Relaxed structures: Fm-3m PbSe(111) on P63/mmc GaSe(0001)

6 cells of PbSe(111) on 8 of GaSe(0001), with [11-2] along [11-20]; the film is strained by −0.1% and −0.1% in the plane and +0.2% along its normal. The learned potential PET-MAD placed the film on the substrate, for up to three pairs of terminations. DFT then relaxed up to 6 Å on each side of the interface, with the rest of the substrate held and the rest of the film rigid, and the same atoms of each slab alone.

The interface (48 Ga, 42 Pb and 90 Se atoms), relaxed in r2SCAN+rVV10:
180
Lattice="7.515 0 0 0 13.0163 0 0 0 61.44" pbc="T T F"
Se 3.756 2.173 6.645
Se 7.514 2.173 6.645
Se 1.878 5.427 6.645
Se 5.635 5.427 6.645
Se 3.756 8.681 6.645
Se 7.514 8.681 6.645
Se 1.878 11.935 6.645
Se 5.635 11.935 6.645
Ga 1.877 1.087 7.808
Ga 5.634 1.087 7.808
Ga 3.755 4.341 7.808
Ga 7.513 4.341 7.808
Ga 1.877 7.596 7.808
Ga 5.634 7.596 7.808
Ga 3.755 10.85 7.808
Ga 7.513 10.85 7.808
Ga 1.88 1.084 10.249
Ga 5.637 1.084 10.249
Ga 0.001 4.339 10.249
Ga 3.759 4.339 10.249
Ga 1.88 7.593 10.249
Ga 5.637 7.593 10.249
Ga 0.001 10.847 10.249
Ga 3.759 10.847 10.249
Se 0 2.169 11.41
Se 3.758 2.169 11.41
Se 1.879 5.423 11.41
Se 5.636 5.423 11.41
Se 0 8.678 11.41
Se 3.758 8.678 11.41
Se 1.879 11.932 11.41
Se 5.636 11.932 11.41
Se 1.879 1.085 14.67
Se 5.636 1.085 14.67
Se 0 4.339 14.67
Se 3.758 4.339 14.67
Se 1.879 7.593 14.67
Se 5.636 7.593 14.67
Se 0 10.847 14.67
Se 3.758 10.847 14.67
Ga 0 2.169 15.829
Ga 3.758 2.169 15.829
Ga 1.879 5.423 15.829
Ga 5.636 5.423 15.829
Ga 0 8.678 15.829
Ga 3.758 8.678 15.829
Ga 1.879 11.932 15.829
Ga 5.636 11.932 15.829
Ga 0 2.169 18.263
Ga 3.758 2.169 18.263
Ga 1.879 5.423 18.263
Ga 5.636 5.423 18.263
Ga 0 8.678 18.263
Ga 3.758 8.678 18.263
Ga 1.879 11.932 18.263
Ga 5.636 11.932 18.263
Se 1.879 1.085 19.422
Se 5.636 1.085 19.422
Se 0 4.339 19.422
Se 3.758 4.339 19.422
Se 1.879 7.593 19.422
Se 5.636 7.593 19.422
Se 0 10.847 19.422
Se 3.758 10.847 19.422
Se 0 2.169 22.682
Se 3.758 2.169 22.682
Se 1.879 5.423 22.682
Se 5.636 5.423 22.682
Se 0 8.678 22.682
Se 3.758 8.678 22.682
Se 1.879 11.932 22.682
Se 5.636 11.932 22.682
Ga 1.875 1.084 23.846
Ga 5.638 1.086 23.843
Ga 0.006 4.335 23.836
Ga 3.756 4.345 23.827
Ga 1.872 7.591 23.836
Ga 5.64 7.596 23.832
Ga 3.757 10.85 23.841
Ga 0.002 10.849 23.851
Ga 3.751 4.374 26.248
Ga 1.855 1.076 26.285
Ga 5.648 1.089 26.279
Ga 0.028 4.312 26.265
Ga 1.841 7.579 26.265
Ga 5.663 7.604 26.258
Ga 0.008 10.842 26.296
Ga 3.749 10.859 26.277
Se 3.748 2.2 27.392
Se 1.88 5.423 27.445
Se 5.664 5.423 27.385
Se 3.744 8.652 27.386
Se 5.632 11.932 27.447
Se 7.511 2.167 27.468
Se 7.51 8.677 27.466
Se 1.885 11.931 27.469
Pb 4.39 1.008 30.603
Pb 4.244 5.392 30.59
Pb 4.4 9.781 30.605
Se 1.989 1.054 31.948
Se 5.659 3.242 31.851
Se 5.66 7.542 31.851
Se 1.994 9.735 31.943
Se 1.909 5.394 32.035
Se 5.732 11.906 31.994
Pb 3.114 3.217 33.653
Pb 3.114 7.572 33.652
Pb 3.116 11.903 33.654
Pb 6.948 1.065 33.821
Pb 6.929 5.394 33.822
Pb 6.95 9.725 33.822
Se 4.494 1.056 35.533
Se 0.664 3.234 35.494
Se 4.475 5.394 35.542
Se 0.664 7.555 35.492
Se 4.495 9.733 35.531
Se 0.656 11.902 35.479
Pb 1.939 1.056 37.284
Pb 5.697 3.225 37.284
Pb 1.939 5.394 37.284
Pb 5.697 7.564 37.284
Pb 1.939 9.733 37.284
Pb 5.697 11.903 37.284
Se 6.949 1.056 39.062
Se 3.192 3.225 39.062
Se 6.949 5.394 39.062
Se 3.192 7.564 39.062
Se 6.949 9.733 39.062
Se 3.192 11.903 39.062
Pb 4.444 1.056 40.84
Pb 0.687 3.225 40.84
Pb 4.444 5.394 40.84
Pb 0.687 7.564 40.84
Pb 4.444 9.733 40.84
Pb 0.687 11.903 40.84
Se 1.939 1.056 42.619
Se 5.697 3.225 42.619
Se 1.939 5.394 42.619
Se 5.697 7.564 42.619
Se 1.939 9.733 42.619
Se 5.697 11.903 42.619
Pb 6.949 1.056 44.397
Pb 3.192 3.225 44.397
Pb 6.949 5.394 44.397
Pb 3.192 7.564 44.397
Pb 6.949 9.733 44.397
Pb 3.192 11.903 44.397
Se 4.444 1.056 46.175
Se 0.687 3.225 46.175
Se 4.444 5.394 46.175
Se 0.687 7.564 46.175
Se 4.444 9.733 46.175
Se 0.687 11.903 46.175
Pb 1.939 1.056 47.953
Pb 5.697 3.225 47.953
Pb 1.939 5.394 47.953
Pb 5.697 7.564 47.953
Pb 1.939 9.733 47.953
Pb 5.697 11.903 47.953
Se 3.134 3.224 49.692
Se 3.134 7.563 49.692
Se 3.134 11.901 49.692
Se 7.009 1.054 49.768
Se 7.009 5.393 49.768
Se 7.009 9.732 49.768
Pb 0.703 3.224 51.458
Pb 0.703 7.563 51.458
Pb 0.703 11.902 51.458
Pb 4.505 1.055 51.589
Pb 4.505 5.394 51.589
Pb 4.505 9.732 51.589
Se 5.628 3.225 53.263
Se 5.628 7.564 53.263
Se 5.628 11.903 53.263
Se 2.047 1.054 53.403
Se 2.047 5.393 53.403
Se 2.047 9.731 53.403
Pb 3.331 3.225 54.774
Pb 3.331 7.564 54.774
Pb 3.331 11.903 54.774

The strained slab of Fm-3m PbSe(111) alone (42 Pb and 42 Se atoms), relaxed in r2SCAN+rVV10:
84
Lattice="7.515 0 0 0 13.0163 0 0 0 38.4" pbc="T T F"
Pb 4.324 1.055 7.124
Pb 4.324 5.394 7.123
Pb 4.324 9.732 7.123
Se 5.648 3.224 8.447
Se 5.648 7.563 8.448
Se 5.648 11.902 8.447
Se 1.986 1.054 8.565
Se 1.986 5.392 8.565
Se 1.986 9.731 8.565
Pb 3.125 3.223 10.232
Pb 3.125 7.562 10.232
Pb 3.125 11.901 10.232
Pb 6.931 1.053 10.397
Pb 6.932 5.392 10.397
Pb 6.932 9.73 10.397
Se 4.493 1.052 12.125
Se 0.654 3.222 12.057
Se 4.493 5.39 12.125
Se 0.654 7.561 12.057
Se 4.493 9.729 12.125
Se 0.655 11.899 12.056
Pb 1.94 1.05 13.868
Pb 5.698 3.22 13.868
Pb 1.94 5.389 13.868
Pb 5.698 7.558 13.868
Pb 1.94 9.728 13.868
Pb 5.698 11.897 13.868
Se 6.95 1.05 15.646
Se 3.193 3.22 15.646
Se 6.95 5.389 15.646
Se 3.193 7.558 15.646
Se 6.95 9.728 15.646
Se 3.193 11.897 15.646
Pb 4.445 1.05 17.424
Pb 0.688 3.22 17.424
Pb 4.445 5.389 17.424
Pb 0.688 7.558 17.424
Pb 4.445 9.728 17.424
Pb 0.688 11.897 17.424
Se 1.94 1.05 19.203
Se 5.698 3.22 19.203
Se 1.94 5.389 19.203
Se 5.698 7.558 19.203
Se 1.94 9.728 19.203
Se 5.698 11.897 19.203
Pb 6.95 1.05 20.981
Pb 3.193 3.22 20.981
Pb 6.95 5.389 20.981
Pb 3.193 7.558 20.981
Pb 6.95 9.728 20.981
Pb 3.193 11.897 20.981
Se 4.445 1.05 22.759
Se 0.688 3.22 22.759
Se 4.445 5.389 22.759
Se 0.688 7.558 22.759
Se 4.445 9.728 22.759
Se 0.688 11.897 22.759
Pb 1.94 1.05 24.537
Pb 5.698 3.22 24.537
Pb 1.94 5.389 24.537
Pb 5.698 7.558 24.537
Pb 1.94 9.728 24.537
Pb 5.698 11.897 24.537
Se 3.135 3.218 26.276
Se 3.135 7.557 26.276
Se 3.135 11.896 26.276
Se 7.01 1.048 26.352
Se 7.01 5.387 26.352
Se 7.01 9.726 26.352
Pb 0.704 3.219 28.042
Pb 0.704 7.558 28.042
Pb 0.704 11.896 28.042
Pb 4.506 1.049 28.173
Pb 4.506 5.388 28.173
Pb 4.506 9.727 28.173
Se 5.628 3.22 29.847
Se 5.628 7.558 29.847
Se 5.628 11.897 29.847
Se 2.048 1.048 29.987
Se 2.048 5.387 29.987
Se 2.048 9.726 29.987
Pb 3.332 3.219 31.358
Pb 3.332 7.558 31.358
Pb 3.332 11.897 31.358
